Relaxed structures from a DFT study of an interstitial O2 molecule in amorphous In-Ga oxide (In:Ga = 3:1)

They can include metastable forms and reference structures, such as a clean host or a free molecule. Learned potentials proposed many of the starting structures, and made any amorphous part.

A periodic cell (Ga18In54O110, charge -2), relaxed in r2SCAN:
182
Lattice="13.2832 0 0 0 13.2832 0 0 0 13.2832" pbc="T T T"
In 10.915 2.192 0.149
O 0.016 11.405 0.052
O 13.108 0.625 0.209
In 0.707 2.608 0.173
O 5.674 7.462 0.195
O 7.999 12.422 0.177
O 5.046 2.28 0.314
O 3.957 4.75 0.25
O 10.569 11.65 0.318
O 12.965 5.298 0.393
O 1.128 7.635 0.529
In 12.323 7.331 0.865
O 5.202 12.639 0.944
In 9.405 5.545 1.258
Ga 9.438 12.828 1.263
Ga 8.409 8.972 1.444
Ga 11.328 10.195 1.379
In 3.606 1.225 1.5
O 3.272 8.896 1.468
O 2.182 12.957 1.478
O 12.284 2.966 1.644
O 6.811 9.832 1.579
O 7.429 1.522 1.736
In 6.6 3.412 1.655
O 10.45 0.963 1.762
In 3.017 11.043 1.898
O 2.003 2.898 1.991
O 8.414 7.231 1.968
In 5.227 8.452 2.033
In 0.198 12.576 2.096
In 3.279 4.652 2.331
O 12.181 8.764 2.393
O 9.754 9.729 2.448
In 6.471 11.732 2.417
O 11.164 6.089 2.465
O 8.113 4.583 2.647
In 12.87 4.786 2.592
O 1.455 5.623 2.684
In 2.039 7.666 2.706
O 1.207 10.797 2.747
O 11.811 11.482 2.73
O 3.992 6.6 2.823
O 4.982 3.598 2.897
O 4.708 10.69 2.938
O 8.625 12.375 2.916
In 11.609 1.914 3.418
O 3.379 1.125 3.532
O 0.015 0.709 3.698
In 10.724 7.907 3.725
In 7.967 1.038 3.761
In 7.507 6.24 3.767
O 6.206 7.923 3.836
In 10.138 11.327 4.043
O 6.17 13.129 3.96
In 1.653 2.364 4.117
In 13.264 9.936 4.095
O 0.665 7.958 4.225
O 9.768 2.145 4.268
O 12.896 3.482 4.318
O 3.537 8.705 4.33
Ga 4.508 0.218 4.62
Ga 4.46 7.081 4.609
O 8.827 7.764 4.761
Ga 4.435 10.262 4.77
O 7.077 2.569 4.902
O 11.333 9.654 4.908
In 5.134 3.524 4.996
O 5.609 5.641 4.968
O 6.291 10.403 5.003
O 3.014 3.865 5.06
Ga 7.369 8.89 5.193
O 3.708 11.964 5.238
O 11.426 6.765 5.363
O 8.763 10.412 5.467
In 8.931 3.491 5.574
O 8.216 5.396 5.591
O 0.476 11.327 5.606
O 11.001 12.555 5.563
In 13.062 0.04 5.846
O 8.227 0.256 5.949
O 4.611 1.565 5.932
O 1.498 1.409 6.004
In 0.061 7.135 6.072
O 3.311 6.829 6.166
In 7.287 11.723 6.286
O 11.845 1.762 6.43
O 0.673 5.193 6.537
In 12.438 3.752 6.571
In 9.695 6.598 6.577
O 6.529 7.992 6.627
O 4.21 9.778 6.684
In 10.435 10.1 6.74
O 1.155 8.817 6.816
O 10.445 4.535 6.935
In 6.426 5.87 6.946
In 10.085 0.655 6.962
In 6.717 1.604 6.959
Ga 3.047 1.678 6.964
O 6.052 3.75 7.027
In 2.736 4.971 6.961
Ga 2.927 8.449 6.986
O 5.787 12.796 7.247
Ga 0.516 10.563 7.277
In 3.817 11.813 7.328
O 8.76 2.42 7.434
O 10.095 8.303 7.697
O 13.124 12.588 7.929
O 3.053 3.171 8.014
O 9.837 11.708 7.978
O 12.177 10.037 8.069
O 7.42 10.45 8.066
O 3.167 0.332 8.209
O 12.725 7.024 8.205
In 5.706 9.259 8.199
O 4.696 5.57 8.307
O 8.14 6.029 8.255
O 2.004 11.047 8.271
In 9.195 4.127 8.717
O 12.808 3.885 8.799
O 3.449 8.41 8.797
O 5.922 1.766 8.881
Ga 11.511 8.197 8.908
O 10.828 0.685 9.101
In 5.311 3.681 9.113
O 1.997 5.399 9.177
Ga 0.122 5.648 9.199
O 4.737 11.101 9.178
Ga 8.428 11.41 9.211
In 11.53 11.893 9.179
In 1.396 13.091 9.212
O 7.783 13.118 9.37
In 5.64 13.109 9.459
O 6.116 7.869 9.634
In 1.996 3.332 9.907
In 3.859 6.667 9.905
O 0.757 1.641 9.994
In 11.998 2.275 9.979
O 7.361 4.345 9.983
Ga 7.227 6.324 9.969
O 10.477 6.839 10.033
In 2.933 10.2 10.003
O 10.336 5.392 10.194
O 9.86 2.907 10.326
O 11.32 9.185 10.446
In 9.168 0.841 10.555
O 3.976 3.265 10.685
O 9.404 11.425 10.768
O 2.336 12.199 10.786
O 12.536 11.957 10.936
O 5.519 5.877 11.04
O 13.122 5.994 10.991
O 1.404 9.289 11.121
O 8.023 7.217 11.388
O 4.346 9.414 11.525
O 5.381 13.178 11.495
In 9.961 8.091 11.707
In 6.316 8.483 11.7
In 12.877 9.97 11.698
O 6.782 10.532 11.678
In 8.175 3.736 11.791
O 3.003 6.894 11.777
O 10.672 0.646 12.041
O 7.869 1.727 11.955
O 12.298 3.016 11.985
In 11.538 5.002 11.972
O 1.791 3.862 12.085
Ga 8.46 11.039 12.306
In 4.932 11.37 12.328
Ga 3.659 3.128 12.485
In 1.367 5.887 12.47
Ga 11.913 12.633 12.607
In 2.68 8.764 12.738
In 1.731 12.726 12.663
O 2.563 1.534 12.872
Ga 5.404 5.727 12.86
O 10.566 6.585 13.041
O 8.862 9.358 12.976
In 6.494 0.731 13.137
O 9.806 3.972 13.146
O 11.642 9.085 13.127
O 3.012 11.009 13.099
O 6.936 4.658 13.262

A periodic cell (Ga18In54O110, charge -2), relaxed in HSE06:
182
Lattice="13.2832 0 0 0 13.2832 0 0 0 13.2832" pbc="T T T"
O 6.909 4.656 0.002
In 10.918 2.225 0.094
In 0.708 2.602 0.143
O 8.025 12.432 0.11
O 13.044 0.68 0.196
O 5.037 2.266 0.312
O 3.951 4.738 0.262
O 12.906 5.353 0.337
O 5.638 7.462 0.32
O 10.601 11.705 0.353
O 1.103 7.624 0.52
In 12.275 7.385 0.808
O 5.2 12.675 0.953
In 9.419 5.589 1.233
Ga 9.431 12.863 1.239
Ga 11.264 10.207 1.399
In 3.619 1.182 1.474
O 3.237 8.898 1.481
O 2.152 12.966 1.464
O 12.29 2.998 1.587
Ga 8.376 8.963 1.598
O 10.403 1.042 1.717
O 7.411 1.512 1.729
In 6.613 3.401 1.665
O 6.799 9.83 1.782
In 2.966 11.04 1.911
O 2.017 2.88 1.972
In 0.154 12.593 2.048
O 8.461 7.218 2.068
In 5.173 8.48 2.118
In 3.278 4.637 2.311
O 11.162 6.103 2.431
O 12.149 8.759 2.384
In 6.434 11.759 2.433
In 12.843 4.812 2.531
O 9.751 9.741 2.55
O 8.125 4.588 2.617
O 1.44 5.585 2.635
In 2.006 7.617 2.658
O 1.149 10.829 2.71
O 11.793 11.496 2.741
O 5 3.635 2.896
O 3.937 6.582 2.864
O 8.649 12.405 2.904
O 4.646 10.772 2.978
In 11.6 1.954 3.357
O 3.405 1.117 3.505
O 13.26 0.72 3.655
In 7.978 1.04 3.742
In 10.716 7.923 3.725
In 7.514 6.218 3.772
O 6.216 7.879 3.856
O 6.194 13.138 3.97
In 1.65 2.354 4.061
In 13.252 9.946 4.064
In 10.138 11.336 4.071
O 0.705 7.988 4.205
O 9.779 2.127 4.278
O 12.878 3.504 4.251
O 3.625 8.707 4.341
Ga 4.52 0.215 4.602
Ga 4.465 7.056 4.629
O 8.832 7.77 4.796
Ga 4.462 10.278 4.809
O 7.09 2.565 4.886
O 11.362 9.654 4.915
In 5.141 3.514 4.984
O 5.603 5.613 4.996
O 6.317 10.405 5.048
O 3.023 3.805 5.09
Ga 7.362 8.871 5.214
O 11.438 6.765 5.327
O 3.77 11.983 5.307
In 8.926 3.505 5.54
O 8.807 10.421 5.509
O 8.206 5.394 5.582
O 0.5 11.334 5.579
O 11.015 12.514 5.65
In 13.086 0.048 5.801
O 1.521 1.407 5.928
O 4.65 1.55 5.92
O 8.25 0.258 5.974
In 0.065 7.138 6.031
O 3.339 6.796 6.198
O 11.865 1.788 6.334
In 7.349 11.709 6.335
In 12.41 3.783 6.489
O 0.673 5.192 6.474
In 9.701 6.615 6.54
O 6.508 7.967 6.628
O 4.209 9.784 6.719
O 1.19 8.784 6.797
In 10.51 10.119 6.758
In 10.117 0.745 6.889
In 6.732 1.605 6.934
Ga 3.053 1.701 6.895
O 10.429 4.553 6.881
In 2.711 4.94 6.944
O 6.048 3.716 7.031
In 6.413 5.853 6.962
Ga 2.956 8.422 6.999
Ga 0.596 10.531 7.221
O 5.885 12.813 7.332
O 8.771 2.456 7.406
In 3.884 11.84 7.38
O 10.17 8.299 7.665
O 13.217 12.771 7.893
O 3.1 3.158 7.999
O 12.255 10.145 8.028
O 7.401 10.446 8.069
O 9.854 11.619 8.104
O 3.202 0.374 8.158
O 8.148 6.038 8.224
O 12.735 6.981 8.159
In 5.711 9.257 8.183
O 2.03 11.073 8.252
O 4.761 5.532 8.391
O 12.721 3.886 8.691
In 9.185 4.168 8.685
O 3.435 8.381 8.808
Ga 11.503 8.068 8.934
O 10.815 0.752 9.039
O 6.177 1.73 8.96
In 11.656 12.011 9.023
In 5.368 3.61 9.1
O 1.986 5.342 9.13
Ga 0.117 5.59 9.135
O 4.754 11.102 9.207
In 1.477 13.164 9.187
Ga 8.522 11.134 9.313
In 5.812 13.052 9.508
O 6.137 7.89 9.597
O 7.9 12.793 9.825
In 12.014 2.325 9.926
In 2.074 3.334 9.912
In 3.872 6.657 9.918
O 0.786 1.705 9.961
O 7.328 4.438 10.008
Ga 7.279 6.403 9.95
O 10.355 6.847 9.998
In 2.915 10.188 9.983
O 10.276 5.434 10.171
O 9.837 2.958 10.282
In 9.154 0.968 10.521
O 11.501 9.029 10.454
O 4.032 3.296 10.698
O 9.2 10.465 10.842
O 2.293 12.204 10.772
O 13.095 5.928 10.917
O 12.383 11.952 10.903
O 1.401 9.336 11.139
O 5.526 6.098 11.169
O 8.009 7.301 11.392
O 4.259 9.384 11.502
O 5.362 13.151 11.5
O 2.916 6.88 11.735
In 9.896 8.273 11.655
In 6.179 8.371 11.723
In 12.874 10.022 11.668
In 8.138 3.796 11.794
O 7.826 1.796 11.932
O 12.264 3.057 11.927
In 11.479 5.059 11.938
O 10.615 0.661 12.011
O 6.617 10.386 12.008
O 1.803 3.861 12.087
In 4.856 11.368 12.343
In 1.298 5.882 12.422
Ga 8.326 10.892 12.403
Ga 3.67 3.124 12.497
Ga 11.884 12.667 12.58
In 2.64 8.744 12.735
In 1.733 12.731 12.654
O 2.556 1.526 12.853
Ga 5.394 5.742 12.951
O 10.527 6.67 12.982
In 6.499 0.725 13.108
O 9.793 4.016 13.112
O 11.663 9.179 13.134
O 2.988 11.012 13.122
O 8.907 9.335 13.198
O 0.043 11.493 13.26

A periodic cell (Ga18In54O108), relaxed in r2SCAN:
180
Lattice="13.2832 0 0 0 13.2832 0 0 0 13.2832" pbc="T T T"
O 8.027 12.413 0.026
O 13.098 0.511 0.146
In 0.76 2.52 0.116
O 6.97 4.743 0.068
O 13.198 11.268 0.055
In 10.924 2.106 0.154
O 5.118 2.285 0.27
O 3.972 4.753 0.289
O 12.919 5.23 0.329
O 10.48 11.542 0.322
O 5.687 7.489 0.394
O 1.033 7.598 0.465
In 12.231 7.281 0.796
O 5.176 12.661 0.976
Ga 9.387 12.781 1.223
In 9.437 5.477 1.284
In 3.687 1.13 1.425
Ga 11.325 10.148 1.366
O 2.142 12.947 1.449
O 3.168 8.865 1.522
Ga 8.337 8.868 1.518
O 12.321 2.851 1.616
In 6.663 3.367 1.635
O 7.497 1.468 1.685
O 6.801 9.81 1.73
O 10.474 0.862 1.763
O 2.015 2.849 1.944
In 2.978 11.038 1.931
O 8.47 7.141 2.059
In 5.148 8.492 2.143
In 0.148 12.551 2.068
In 3.278 4.6 2.386
O 11.19 6.05 2.432
O 12.21 8.716 2.355
O 9.745 9.639 2.428
In 12.852 4.699 2.512
In 6.394 11.688 2.47
O 1.416 5.55 2.62
In 1.907 7.568 2.604
O 8.191 4.477 2.706
O 11.775 11.439 2.738
O 5.027 3.564 2.849
O 1.184 10.858 2.803
O 3.887 6.622 2.928
O 8.594 12.318 2.883
O 4.621 10.584 3.031
In 11.616 1.844 3.395
O 3.392 1.048 3.467
O 0.011 0.628 3.715
In 7.96 0.974 3.732
In 10.703 7.876 3.688
In 7.52 6.19 3.759
O 6.183 7.881 3.891
In 1.653 2.247 4.011
In 10.087 11.251 4.012
O 6.15 13.118 3.955
In 13.226 9.936 4.064
O 0.757 8.01 4.249
O 12.879 3.421 4.259
O 9.804 1.97 4.353
Ga 4.483 0.178 4.609
Ga 4.522 6.997 4.66
O 8.831 7.746 4.782
O 3.579 8.64 4.816
O 7.104 2.528 4.889
In 5.159 3.467 4.932
O 3.017 3.829 4.858
O 5.694 5.546 4.906
O 11.34 9.603 4.893
Ga 4.499 10.256 4.914
O 6.362 10.403 4.975
Ga 7.383 8.855 5.24
O 11.446 6.748 5.314
O 3.756 11.951 5.349
In 8.964 3.494 5.455
O 8.812 10.385 5.516
O 8.259 5.376 5.571
O 0.483 11.235 5.68
O 11.017 12.37 5.699
O 8.233 0.201 5.922
O 4.635 1.536 5.905
In 13.133 13.26 5.86
O 1.544 1.405 5.96
In 0.073 7.143 6.017
O 11.891 1.697 6.344
In 7.335 11.665 6.343
In 12.439 3.716 6.444
O 0.652 5.186 6.38
O 3.627 6.605 6.368
In 9.745 6.633 6.564
In 2.629 4.835 6.728
O 6.578 7.949 6.688
In 10.549 10.233 6.731
In 10.091 0.73 6.78
O 10.489 4.49 6.846
In 6.724 1.574 6.906
Ga 3.076 1.659 6.938
In 6.509 5.819 6.9
Ga 3.179 8.382 6.851
O 1.346 8.646 6.94
O 4.401 9.85 6.859
O 5.952 3.723 7.018
Ga 0.714 10.38 7.269
O 5.908 12.805 7.346
O 8.775 2.414 7.364
In 3.957 11.836 7.455
O 10.219 8.372 7.69
O 3.149 3.206 7.94
O 13.207 12.837 7.978
O 12.687 6.941 8.118
O 12.341 10.082 8.131
O 7.433 10.46 8.088
O 3.259 0.384 8.23
O 8.322 6 8.178
O 9.894 11.655 8.171
O 2.065 11.073 8.294
In 5.819 9.161 8.365
O 12.953 3.858 8.614
In 9.19 4.102 8.603
Ga 11.728 8.361 8.745
O 5.447 5.766 8.772
O 3.709 8.323 8.798
O 6.274 1.672 8.955
In 5.491 3.573 9.118
O 2.088 5.408 9.086
Ga 0.19 5.607 9.089
In 11.641 12.173 9.092
O 10.74 0.927 9.166
In 1.532 13.129 9.24
O 4.787 11.122 9.339
Ga 8.571 11.035 9.362
In 5.892 13.005 9.548
In 12.132 2.404 9.919
In 2.118 3.354 9.87
O 7.392 4.249 9.896
Ga 7.192 6.291 9.861
In 3.842 6.551 9.946
O 6.86 8.17 9.866
O 0.864 1.688 9.993
In 2.947 10.108 9.98
O 7.953 12.67 9.997
O 10.294 3.672 10.332
O 11.533 8.468 10.52
In 9.144 0.941 10.614
O 4.09 3.462 10.676
O 2.321 12.14 10.827
O 13.041 5.762 10.87
O 9.317 10.311 10.856
O 12.317 11.772 10.943
O 8.61 6.323 11.13
O 1.355 9.262 11.081
O 5.635 6.324 11.272
O 4.24 9.356 11.541
O 5.355 13.272 11.518
In 9.81 8.048 11.647
In 12.779 9.814 11.669
In 8.255 4.119 11.775
O 2.905 6.843 11.755
In 6.17 8.468 11.835
O 7.951 1.997 11.899
In 11.474 4.863 11.945
O 6.578 10.525 11.871
O 12.344 2.888 12.003
O 1.847 3.83 12.04
O 10.584 0.544 12.081
Ga 8.322 10.833 12.34
In 4.787 11.455 12.292
In 1.281 5.82 12.415
Ga 3.712 3.141 12.485
Ga 11.83 12.505 12.614
In 2.594 8.736 12.742
In 1.647 12.651 12.674
O 2.628 1.507 12.83
Ga 5.417 5.774 13.019
O 10.557 6.509 12.96
O 8.473 9.013 12.97
In 6.585 0.761 13.057
O 11.456 9.042 13.1
O 2.952 10.96 13.138
O 9.853 3.909 13.203
